Relaxed surfaces of Ir5Al8 (Pm-3m)

Miller indices refer to the conventional cell with roughly a = 5.9 Å. A slab's termination, or an adsorbate's site, needn't be the most stable one. Unless it was free, the lattice is the bulk crystal's, which may come from another functional.

A (110) slab (24 Al and 15 Ir atoms), relaxed in r2SCAN with the first 20 atoms held:
39
Lattice="5.8842 0 0 0 8.3215 0 0 0 24.7651" pbc="T T F"
Ir 2.942 0 5.936
Al 1.521 2.065 5.924
Al 4.363 2.065 5.924
Al 1.521 6.257 5.924
Al 4.363 6.257 5.924
Ir 0 0 6.042
Ir 2.942 4.161 5.974
Al 1.52 4.161 7.923
Al 4.364 4.161 7.923
Al 1.537 0 8.004
Al 4.347 0 8.004
Ir 0 2.117 8.015
Ir 0 6.204 8.015
Ir 2.942 0 10.071
Al 1.502 2.037 10.071
Al 4.383 2.037 10.071
Ir 0 4.161 10.071
Ir 2.942 4.161 10.071
Al 1.502 6.284 10.071
Al 4.383 6.284 10.071
Al 1.526 0 12.114
Al 4.359 0 12.114
Ir 0 2.088 12.129
Ir 0 6.233 12.129
Al 1.505 4.161 12.212
Al 4.38 4.161 12.212
Ir 0 0 14.122
Al 1.475 2.126 14.242
Al 4.409 2.126 14.242
Al 1.475 6.196 14.242
Al 4.409 6.196 14.242
Ir 2.942 0 14.269
Ir 2.942 4.161 14.317
Ir 0 2.043 16.227
Al 1.313 4.161 16.229
Al 4.572 4.161 16.229
Ir 0 6.278 16.227
Al 1.469 0 16.321
Al 4.415 0 16.321

A (110) slab (24 Al and 15 Ir atoms), relaxed in r2SCAN with the first 19 atoms held:
39
Lattice="5.8842 0 0 0 8.3215 0 0 0 24.7651" pbc="T T F"
Al 1.474 0 5.944
Al 4.411 0 5.944
Ir 0 2.044 6.032
Al 1.315 4.161 6.042
Al 4.569 4.161 6.042
Ir 0 6.277 6.032
Ir 2.942 0 8.003
Al 1.478 2.126 8.015
Al 4.406 2.126 8.015
Ir 2.942 4.161 7.96
Al 1.478 6.195 8.015
Al 4.406 6.195 8.015
Ir 0 0 8.13
Ir 0 2.08 10.114
Al 1.502 4.161 10.071
Al 4.383 4.161 10.071
Ir 0 6.241 10.114
Al 1.502 0 10.157
Al 4.383 0 10.157
Ir 2.942 0 12.191
Al 1.5 2.039 12.193
Al 4.385 2.039 12.193
Ir 0 4.161 12.183
Ir 2.942 4.161 12.185
Al 1.5 6.282 12.193
Al 4.385 6.282 12.193
Ir 0 2.119 14.248
Ir 0 6.203 14.248
Al 1.537 0 14.258
Al 4.347 0 14.258
Al 1.521 4.161 14.337
Al 4.363 4.161 14.337
Ir 0 0 16.22
Ir 2.942 0 16.327
Al 1.521 2.065 16.338
Al 4.364 2.065 16.338
Ir 2.942 4.161 16.287
Al 1.521 6.257 16.338
Al 4.364 6.257 16.338

A (110) slab with F added as an adsorbate (48 Al, 1 F and 30 Ir atoms), relaxed in r2SCAN with the first 40 atoms held:
79
Lattice="5.8842 8.3215 0 -5.8842 8.3215 0 0 0 24.7651" pbc="T T F"
Al -4.363 6.257 5.924
Al -1.521 6.257 5.924
Al 1.521 6.257 5.924
Al 4.363 6.257 5.924
Ir -2.942 8.321 5.936
Ir 2.942 8.321 5.936
Al -4.363 10.386 5.924
Al -1.521 10.386 5.924
Al 1.521 10.386 5.924
Al 4.363 10.386 5.924
Ir 0 0 6.042
Ir -2.942 4.161 5.974
Ir 2.942 4.161 5.974
Ir 0 8.321 6.042
Al -1.52 4.161 7.923
Al 1.52 4.161 7.923
Al -1.52 12.482 7.923
Al 1.52 12.482 7.923
Ir 0 2.117 8.015
Ir 0 6.204 8.015
Al -4.347 8.321 8.004
Al -1.537 8.321 8.004
Al 1.537 8.321 8.004
Al 4.347 8.321 8.004
Ir 0 10.439 8.015
Ir 0 14.526 8.015
Ir -2.942 4.161 10.071
Ir 0 4.161 10.071
Ir 2.942 4.161 10.071
Al -4.383 6.284 10.071
Al -1.502 6.284 10.071
Al 1.502 6.284 10.071
Al 4.383 6.284 10.071
Ir -2.942 8.321 10.071
Ir 2.942 8.321 10.071
Al -4.383 10.359 10.071
Al -1.502 10.359 10.071
Al 1.502 10.359 10.071
Al 4.383 10.359 10.071
Ir 0 12.482 10.071
Ir -0.007 2.086 12.13
Ir -0.007 6.236 12.13
Al -4.354 8.322 12.119
Al -1.53 8.323 12.119
Al 1.53 8.32 12.119
Al 4.354 8.32 12.119
Ir 0.007 10.407 12.13
Ir 0.007 14.557 12.13
Al -1.517 4.161 12.22
Al 1.487 4.161 12.191
Al -1.487 12.482 12.191
Al 1.518 12.482 12.22
Ir 0 0 14.119
Ir 0 8.322 14.119
Al -1.473 2.128 14.245
Ir 2.942 4.161 14.236
Al -1.473 6.194 14.245
Al 1.475 10.449 14.245
Al 1.475 14.515 14.245
Al 1.479 2.14 14.25
Al 1.479 6.181 14.25
Ir -2.942 8.317 14.274
Ir 2.943 8.326 14.274
Al -1.477 10.462 14.25
Al -1.477 14.502 14.25
Ir -2.941 4.161 14.361
Ir 0.02 2.052 16.22
Al -1.239 4.161 16.232
Ir 0.02 6.269 16.22
Ir -0.018 10.374 16.22
Al 1.241 12.482 16.233
Ir -0.018 14.591 16.22
Al -4.427 8.313 16.318
Al -1.456 8.313 16.318
Al 1.457 8.33 16.318
Al 4.428 8.33 16.318
Al 1.459 4.161 16.361
Al -1.457 12.482 16.361
F 2.943 4.161 17.467

A (110) slab with F added as an adsorbate (48 Al, 1 F and 30 Ir atoms), relaxed in r2SCAN with the first 38 atoms held:
79
Lattice="5.8842 8.3215 0 -5.8842 8.3215 0 0 0 24.7651" pbc="T T F"
Al -4.411 8.321 5.944
Al -1.474 8.321 5.944
Al 1.474 8.321 5.944
Al 4.411 8.321 5.944
Ir 0 2.044 6.032
Al -1.315 4.161 6.042
Al 1.315 4.161 6.042
Ir 0 6.277 6.032
Ir 0 10.366 6.032
Al -1.315 12.482 6.042
Al 1.315 12.482 6.042
Ir 0 14.599 6.032
Al -1.478 2.126 8.015
Al 1.478 2.126 8.015
Ir -2.942 4.161 7.96
Ir 2.942 4.161 7.96
Al -1.478 6.195 8.015
Al 1.478 6.195 8.015
Ir -2.942 8.321 8.003
Ir 2.942 8.321 8.003
Al -1.478 10.448 8.015
Al 1.478 10.448 8.015
Al -1.478 14.517 8.015
Al 1.478 14.517 8.015
Ir 0 0 8.13
Ir 0 8.321 8.13
Ir 0 2.08 10.114
Al -1.502 4.161 10.071
Al 1.502 4.161 10.071
Ir 0 6.241 10.114
Ir 0 10.402 10.114
Al -1.502 12.482 10.071
Al 1.502 12.482 10.071
Ir 0 14.563 10.114
Al -4.383 8.321 10.157
Al -1.502 8.321 10.157
Al 1.502 8.321 10.157
Al 4.383 8.321 10.157
Ir -2.939 4.161 12.183
Ir 0 4.162 12.187
Ir 2.939 4.161 12.183
Al -4.383 6.281 12.191
Al -1.494 6.285 12.206
Al 1.494 6.285 12.206
Al 4.383 6.281 12.191
Ir -2.941 8.325 12.191
Ir 2.941 8.325 12.191
Al -4.388 10.365 12.207
Al -1.495 10.361 12.2
Al 1.495 10.361 12.2
Al 4.388 10.365 12.207
Ir 0 12.475 12.168
Al -4.341 8.354 14.249
Al 4.341 8.354 14.249
Ir 0 14.516 14.223
Ir 0 2.117 14.28
Al -1.513 4.16 14.343
Al 1.513 4.16 14.343
Ir 0 6.214 14.262
Al -1.539 8.338 14.267
Al 1.539 8.338 14.267
Ir 0 10.446 14.258
Al -1.516 12.486 14.321
Al 1.516 12.486 14.321
Ir 0 8.333 16.23
Ir 0 16.552 16.175
Al -4.344 6.25 16.336
Al -1.551 6.3 16.348
Al 1.551 6.3 16.348
Al 4.344 6.25 16.336
Ir -2.981 8.375 16.327
Ir 2.981 8.375 16.327
Ir -2.924 12.495 16.265
Ir 2.924 12.495 16.265
Al -1.531 10.398 16.357
Al 1.531 10.398 16.357
Al -1.401 2.149 16.496
Al 1.401 2.149 16.496
F 0 2.675 17.611
